Relaxed structures: I4/mmm In(101) on Pm-3m HfIr3(100)

5 cells of In(101) on 3 of HfIr3(100), with [10-1] along [011]; the film is strained by +0.7% and −3.7% in the plane and +2.7% along its normal. The learned potential PET-MAD placed the film on the substrate, for up to three pairs of terminations. DFT then relaxed up to 6 Å on each side of the interface, with the rest of the substrate held and the rest of the film rigid, and the same atoms of each slab alone.

The interface (Hf9In25Ir27), relaxed in r2SCAN+rVV10:
61
Lattice="3.926 3.926 0 -7.852 3.926 0 0 0 36" pbc="T T F"
Ir -1.96 1.959 6.577
Hf -3.925 3.925 6.569
Hf 0.001 3.925 6.569
Ir -5.886 5.885 6.577
Ir -1.96 5.885 6.577
Hf -3.925 7.851 6.569
Ir 0.003 1.96 8.486
Ir -5.887 3.926 8.486
Ir -1.961 3.926 8.486
Ir 1.965 3.926 8.486
Ir -3.923 5.886 8.486
Ir 0.003 5.886 8.486
Hf -0.003 0.001 10.498
Ir -1.964 1.963 10.456
Ir 1.962 1.963 10.456
Hf -3.929 3.927 10.498
Hf -0.003 3.927 10.498
Ir -1.964 5.889 10.456
Ir -3.925 1.963 12.434
Ir -0.004 1.963 12.431
Ir -5.89 3.926 12.433
Ir -1.966 3.92 12.432
Ir 1.962 3.931 12.431
Ir -3.928 5.888 12.434
Ir 1.951 1.968 14.434
Hf -3.933 3.933 14.389
Hf -0.007 3.929 14.364
Ir -1.956 5.881 14.436
Hf -3.92 7.842 14.378
Ir -1.964 1.962 14.469
Ir 0.001 1.963 16.331
Ir -5.895 3.925 16.311
Ir -1.967 3.925 16.339
Ir 1.959 3.924 16.321
Ir -3.929 5.896 16.31
Ir -0.002 5.888 16.342
In 0.03 3.893 18.29
In -5.62 5.617 18.406
In -2.147 6.059 18.361
In -0.484 0.471 18.495
In -3.259 3.252 18.587
In 0.161 3.885 21.261
In -5.355 5.461 21.33
In -2.189 6.247 21.306
In -0.644 0.764 21.406
In -2.964 3.097 21.451
In -1.294 2.659 24.031
In 1.847 3.444 24.031
In -6.79 4.229 24.031
In -3.649 5.014 24.031
In -0.509 5.799 24.031
In -2.584 1.357 26.729
In 0.557 2.142 26.729
In -4.939 3.713 26.729
In -1.799 4.498 26.729
In -4.154 6.854 26.729
In -0.75 0.839 29.472
In -3.105 3.195 29.472
In 0.036 3.98 29.472
In -5.461 5.55 29.472
In -2.32 6.335 29.472

The strained slab of I4/mmm In(101) alone (In25), relaxed in r2SCAN+rVV10:
25
Lattice="3.926 3.926 0 -7.852 3.926 0 0 0 24" pbc="T T F"
In -2.538 1.387 6.519
In 0.603 2.172 6.519
In -4.893 3.742 6.519
In -1.752 4.527 6.519
In -4.108 6.883 6.519
In -0.728 0.811 9.243
In -3.083 3.167 9.243
In 0.057 3.952 9.243
In -5.439 5.523 9.243
In -2.298 6.308 9.243
In -1.245 2.673 11.992
In 1.896 3.458 11.992
In -6.742 4.244 11.992
In -3.601 5.029 11.992
In -0.46 5.814 11.992
In -2.535 1.372 14.691
In 0.606 2.157 14.691
In -4.891 3.727 14.691
In -1.75 4.513 14.691
In -4.106 6.868 14.691
In -0.701 0.854 17.433
In -3.057 3.209 17.433
In 0.084 3.994 17.433
In -5.412 5.565 17.433
In -2.271 6.35 17.433

The interface (Hf9In25Ir27), relaxed in r2SCAN+rVV10:
61
Lattice="3.926 3.926 0 -7.852 3.926 0 0 0 38.4" pbc="T T F"
Ir -3.924 1.965 7.653
Ir 0.002 1.965 7.653
Ir -5.885 3.92 7.653
Ir -1.959 3.92 7.653
Ir 1.967 3.92 7.653
Ir -3.924 5.891 7.653
Hf 0.002 0.002 9.544
Ir -1.962 1.962 9.502
Hf -3.924 3.928 9.544
Hf 0.002 3.928 9.544
Ir -5.888 5.888 9.502
Ir -1.962 5.888 9.502
Ir -3.923 1.962 11.489
Ir 0.003 1.962 11.489
Ir -5.888 3.924 11.489
Ir -1.962 3.924 11.489
Ir 1.964 3.924 11.489
Ir -3.923 5.888 11.489
Ir -1.961 1.962 13.441
Hf -3.924 3.925 13.44
Hf 0.001 3.925 13.44
Ir -5.89 5.884 13.441
Ir -1.96 5.889 13.442
Hf -3.927 7.849 13.442
Ir 0.002 1.97 15.433
Ir -5.883 3.925 15.434
Ir -1.968 3.924 15.432
Ir 1.965 3.922 15.429
Ir -3.927 5.887 15.427
Ir 0.002 5.878 15.431
Hf -3.948 3.911 17.286
Hf -0.004 3.909 17.295
Hf -7.824 3.95 17.268
Ir -1.973 1.954 17.415
Ir -5.859 5.918 17.442
Ir -1.976 5.868 17.418
In 1.937 4.152 19.626
In -3.792 5.886 19.59
In -1.804 3.482 19.692
In -0.555 6.145 19.729
In 0.973 1.256 19.838
In -3.682 5.846 22.532
In -4.464 2.717 22.617
In -1.331 3.499 22.608
In 1.79 4.288 22.58
In 1.03 1.139 22.72
In -2.552 2.056 25.361
In 0.589 2.841 25.361
In -4.908 4.412 25.361
In -1.767 5.197 25.361
In -4.122 7.552 25.361
In -0.701 1.54 28.059
In -6.197 3.11 28.059
In -3.057 3.895 28.059
In 0.084 4.681 28.059
In -5.412 6.251 28.059
In -4.363 2.592 30.802
In -1.222 3.377 30.802
In 1.918 4.162 30.802
In -6.719 4.948 30.802
In -3.578 5.733 30.802
